Relaxed structures: Fm-3m NiSi2(110) on R-3m LiRhO2(0001)

4 cells of NiSi2(110) on 10 of LiRhO2(0001), with [001] along [10-10]; the film is strained by −0.2% and −2.2% in the plane and +1.2% along its normal. The learned potential PET-MAD placed the film on the substrate, for up to three pairs of terminations. DFT then relaxed up to 6 Å on each side of the interface, with the rest of the substrate held and the rest of the film rigid, and the same atoms of each slab alone.

The interface (40 Li, 28 Ni, 80 O, 40 Rh and 56 Si atoms), relaxed in r2SCAN+rVV10:
244
Lattice="0 5.2556 0 -15.1716 0 0 0 0 46.08" pbc="T T F"
Li -12.137 3.55 7.079
Li -9.103 3.55 7.079
Li -6.069 3.55 7.079
Li -3.034 3.55 7.079
Li 0 3.55 7.079
O -13.656 2.678 7.852
O -10.621 2.678 7.852
O -7.587 2.678 7.852
O -4.553 2.678 7.852
O -1.518 2.678 7.852
O -12.139 5.221 7.922
O -9.104 5.221 7.922
O -6.07 5.221 7.922
O -3.035 5.221 7.922
O -0.001 5.221 7.922
Rh -12.139 1.746 8.941
Rh -9.104 1.746 8.941
Rh -6.07 1.746 8.941
Rh -3.036 1.746 8.941
Rh -0.002 1.746 8.941
Rh -13.656 4.392 9.012
Rh -10.622 4.392 9.012
Rh -7.587 4.392 9.012
Rh -4.553 4.392 9.012
Rh -1.519 4.392 9.012
O -13.657 0.913 10.046
O -10.623 0.913 10.046
O -7.589 0.913 10.046
O -4.554 0.913 10.046
O -1.52 0.913 10.046
O -12.138 3.472 10.078
O -9.104 3.472 10.078
O -6.07 3.472 10.078
O -3.035 3.472 10.078
O -0.001 3.472 10.078
Li -13.651 2.633 11.29
Li -10.617 2.633 11.29
Li -7.582 2.633 11.29
Li -4.548 2.633 11.29
Li -1.514 2.633 11.29
Li -15.166 5.253 11.308
Li -12.132 5.253 11.308
Li -9.098 5.253 11.308
Li -6.063 5.253 11.308
Li -3.029 5.253 11.308
O -12.137 1.752 12.526
O -9.103 1.752 12.526
O -6.069 1.752 12.526
O -3.034 1.752 12.526
O 0 1.752 12.526
O -13.654 4.38 12.526
O -10.62 4.38 12.526
O -7.586 4.38 12.526
O -4.551 4.38 12.526
O -1.517 4.38 12.526
Rh -13.654 0.876 13.611
Rh -10.62 0.876 13.611
Rh -7.586 0.876 13.611
Rh -4.551 0.876 13.611
Rh -1.517 0.876 13.611
Rh -12.137 3.504 13.611
Rh -9.103 3.504 13.611
Rh -6.069 3.504 13.611
Rh -3.034 3.504 13.611
Rh 0 3.504 13.611
O -12.137 0 14.696
O -9.103 0 14.696
O -6.069 0 14.696
O -3.034 0 14.696
O 0 0 14.696
O -13.654 2.628 14.696
O -10.62 2.628 14.696
O -7.586 2.628 14.696
O -4.551 2.628 14.696
O -1.517 2.628 14.696
Li -12.137 1.752 15.939
Li -9.103 1.752 15.939
Li -6.069 1.752 15.939
Li -3.034 1.752 15.939
Li 0 1.752 15.939
Li -13.654 4.38 15.939
Li -10.62 4.38 15.939
Li -7.586 4.38 15.939
Li -4.551 4.38 15.939
Li -1.517 4.38 15.939
O -13.654 0.876 17.183
O -10.62 0.876 17.183
O -7.586 0.876 17.183
O -4.551 0.876 17.183
O -1.517 0.876 17.183
O -12.137 3.504 17.183
O -9.103 3.504 17.183
O -6.069 3.504 17.183
O -3.034 3.504 17.183
O 0 3.504 17.183
Rh -12.137 0 18.268
Rh -9.103 0 18.268
Rh -6.069 0 18.268
Rh -3.034 0 18.268
Rh 0 0 18.268
Rh -13.654 2.628 18.268
Rh -10.62 2.628 18.268
Rh -7.586 2.628 18.268
Rh -4.551 2.628 18.268
Rh -1.517 2.628 18.268
O -12.137 1.752 19.353
O -9.103 1.752 19.353
O -6.069 1.752 19.353
O -3.034 1.752 19.353
O 0 1.752 19.353
O -13.654 4.38 19.353
O -10.62 4.38 19.353
O -7.586 4.38 19.353
O -4.551 4.38 19.353
O -1.517 4.38 19.353
Li -13.655 0.879 20.599
Li -10.622 0.867 20.598
Li -7.588 0.865 20.595
Li -4.553 0.876 20.595
Li -1.518 0.885 20.598
Li -12.141 3.497 20.619
Li -9.106 3.49 20.616
Li -6.072 3.497 20.615
Li -3.036 3.504 20.617
Li -0.003 3.505 20.619
O -13.656 2.649 21.836
O -10.623 2.65 21.832
O -1.516 2.649 21.832
O -7.588 2.651 21.829
O -4.552 2.651 21.829
O -12.139 5.221 21.863
O -9.104 5.223 21.858
O -6.07 5.223 21.856
O -3.035 5.222 21.859
O 0 5.221 21.865
Rh -12.139 1.741 22.906
Rh -9.105 1.741 22.9
Rh -6.07 1.742 22.898
Rh -3.035 1.741 22.901
Rh -0.001 1.74 22.907
Rh -13.655 4.379 22.965
Rh -10.62 4.38 22.96
Rh -7.587 4.382 22.957
Rh -4.553 4.381 22.957
Rh -1.52 4.379 22.961
O -13.655 0.907 23.943
O -10.62 0.908 23.941
O -7.587 0.911 23.939
O -4.553 0.91 23.938
O -1.519 0.907 23.941
O -12.133 3.451 24.012
O -9.1 3.452 24.004
O -6.071 3.452 24.002
O -3.041 3.452 24.005
O -0.005 3.451 24.013
Li -13.651 2.591 24.988
Li -10.594 2.586 24.976
Li -7.576 2.591 24.974
Li -4.573 2.588 24.973
Li -1.545 2.587 24.98
Si -11.661 1.145 27.419
Si -7.864 1.137 27.44
Si -4.056 1.139 27.434
Si -0.267 1.147 27.416
Si -11.664 3.911 27.424
Si -0.265 3.908 27.414
Ni -5.962 2.529 27.532
Si -7.866 3.922 27.471
Si -4.054 3.919 27.46
Ni -13.549 2.527 27.578
Ni -9.757 2.528 27.55
Ni -2.167 2.528 27.561
Si -13.549 1.226 29.387
Si -9.758 1.231 29.375
Si -5.962 1.235 29.367
Si -2.167 1.229 29.379
Si -13.548 3.832 29.386
Si -9.757 3.832 29.373
Si -5.962 3.831 29.366
Si -2.168 3.832 29.378
Ni -11.648 5.158 29.498
Ni -7.856 5.163 29.509
Ni -4.07 5.162 29.506
Ni -0.275 5.157 29.496
Si -11.652 1.208 31.349
Si -0.273 1.208 31.348
Si -7.859 1.211 31.355
Si -4.066 1.21 31.354
Ni -13.548 2.532 31.376
Ni -9.755 2.533 31.367
Ni -5.963 2.534 31.362
Ni -2.17 2.533 31.37
Si -11.652 3.856 31.352
Si -7.859 3.857 31.357
Si -4.065 3.857 31.355
Si -0.273 3.856 31.351
Si -13.548 1.228 33.283
Si -9.755 1.228 33.283
Si -5.962 1.228 33.283
Si -2.169 1.228 33.283
Si -13.548 3.839 33.283
Si -9.755 3.839 33.283
Si -5.962 3.839 33.283
Si -2.169 3.839 33.283
Ni -11.652 5.162 33.283
Ni -7.859 5.162 33.283
Ni -4.066 5.162 33.283
Ni -0.273 5.162 33.283
Si -11.652 1.227 35.178
Si -7.859 1.227 35.178
Si -4.066 1.227 35.178
Si -0.273 1.227 35.178
Ni -13.549 2.535 35.184
Ni -9.756 2.535 35.184
Ni -5.963 2.535 35.184
Ni -2.17 2.535 35.184
Si -11.651 3.842 35.18
Si -7.858 3.842 35.18
Si -4.065 3.842 35.18
Si -0.272 3.842 35.18
Ni -11.651 5.164 36.998
Ni -7.858 5.164 36.998
Ni -4.065 5.164 36.998
Ni -0.272 5.164 36.998
Si -13.547 1.224 37.15
Si -9.754 1.224 37.15
Si -5.961 1.224 37.15
Si -2.168 1.224 37.15
Si -13.546 3.849 37.148
Si -9.753 3.849 37.148
Si -5.96 3.849 37.148
Si -2.167 3.849 37.148
Ni -13.545 2.538 38.958
Ni -9.752 2.538 38.958
Ni -5.959 2.538 38.958
Ni -2.166 2.538 38.958
Si -11.647 1.146 39.068
Si -7.854 1.146 39.068
Si -4.061 1.146 39.068
Si -0.268 1.146 39.068
Si -11.648 3.928 39.067
Si -7.855 3.928 39.067
Si -4.062 3.928 39.067
Si -0.269 3.928 39.067

The strained slab of Fm-3m NiSi2(110) alone (28 Ni and 56 Si atoms), relaxed in r2SCAN+rVV10:
84
Lattice="0 5.2556 0 -15.1716 0 0 0 0 25.6" pbc="T T F"
Si -11.652 1.14 6.989
Si -7.859 1.14 6.989
Si -4.066 1.14 6.989
Si -0.274 1.14 6.989
Si -11.652 3.921 6.989
Si -7.859 3.921 6.989
Si -4.066 3.921 6.989
Si -0.274 3.921 6.989
Ni -13.549 2.531 7.065
Ni -9.756 2.531 7.065
Ni -5.963 2.53 7.065
Ni -2.17 2.531 7.065
Si -13.549 1.226 8.891
Si -9.756 1.226 8.891
Si -5.963 1.226 8.891
Si -2.17 1.226 8.891
Si -13.549 3.835 8.891
Si -9.756 3.835 8.891
Si -5.963 3.835 8.891
Si -2.17 3.835 8.891
Ni -11.652 5.158 9.039
Ni -7.859 5.158 9.039
Ni -4.067 5.158 9.039
Ni -0.274 5.158 9.039
Si -11.653 1.208 10.884
Si -7.86 1.208 10.884
Si -4.067 1.208 10.884
Si -0.274 1.208 10.884
Ni -13.549 2.53 10.872
Ni -9.756 2.53 10.872
Ni -5.963 2.53 10.872
Ni -2.171 2.53 10.872
Si -11.653 3.853 10.884
Si -7.86 3.853 10.884
Si -4.067 3.853 10.884
Si -0.274 3.853 10.884
Si -13.55 1.224 12.802
Si -9.757 1.224 12.802
Si -5.964 1.224 12.802
Si -2.171 1.224 12.802
Si -13.55 3.836 12.802
Si -9.757 3.836 12.802
Si -5.964 3.836 12.802
Si -2.171 3.836 12.802
Ni -11.653 5.159 12.802
Ni -7.86 5.159 12.802
Ni -4.067 5.159 12.802
Ni -0.275 5.159 12.802
Si -11.654 1.224 14.697
Si -7.861 1.224 14.697
Si -4.068 1.224 14.697
Si -0.275 1.224 14.697
Ni -13.55 2.532 14.703
Ni -9.757 2.532 14.703
Ni -5.964 2.532 14.703
Ni -2.171 2.532 14.703
Si -11.653 3.838 14.699
Si -7.86 3.838 14.699
Si -4.067 3.838 14.699
Si -0.274 3.838 14.699
Ni -11.652 5.16 16.518
Ni -7.859 5.16 16.518
Ni -4.066 5.16 16.518
Ni -0.274 5.16 16.518
Si -13.549 1.221 16.669
Si -9.756 1.221 16.669
Si -5.963 1.221 16.669
Si -2.17 1.221 16.669
Si -13.548 3.846 16.667
Si -9.755 3.846 16.667
Si -5.962 3.846 16.667
Si -2.169 3.846 16.667
Ni -13.546 2.535 18.477
Ni -9.754 2.535 18.477
Ni -5.961 2.535 18.477
Ni -2.168 2.535 18.477
Si -11.649 1.143 18.588
Si -7.856 1.143 18.588
Si -4.063 1.143 18.588
Si -0.27 1.143 18.588
Si -11.649 3.925 18.586
Si -7.856 3.925 18.586
Si -4.063 3.925 18.586
Si -0.271 3.925 18.586
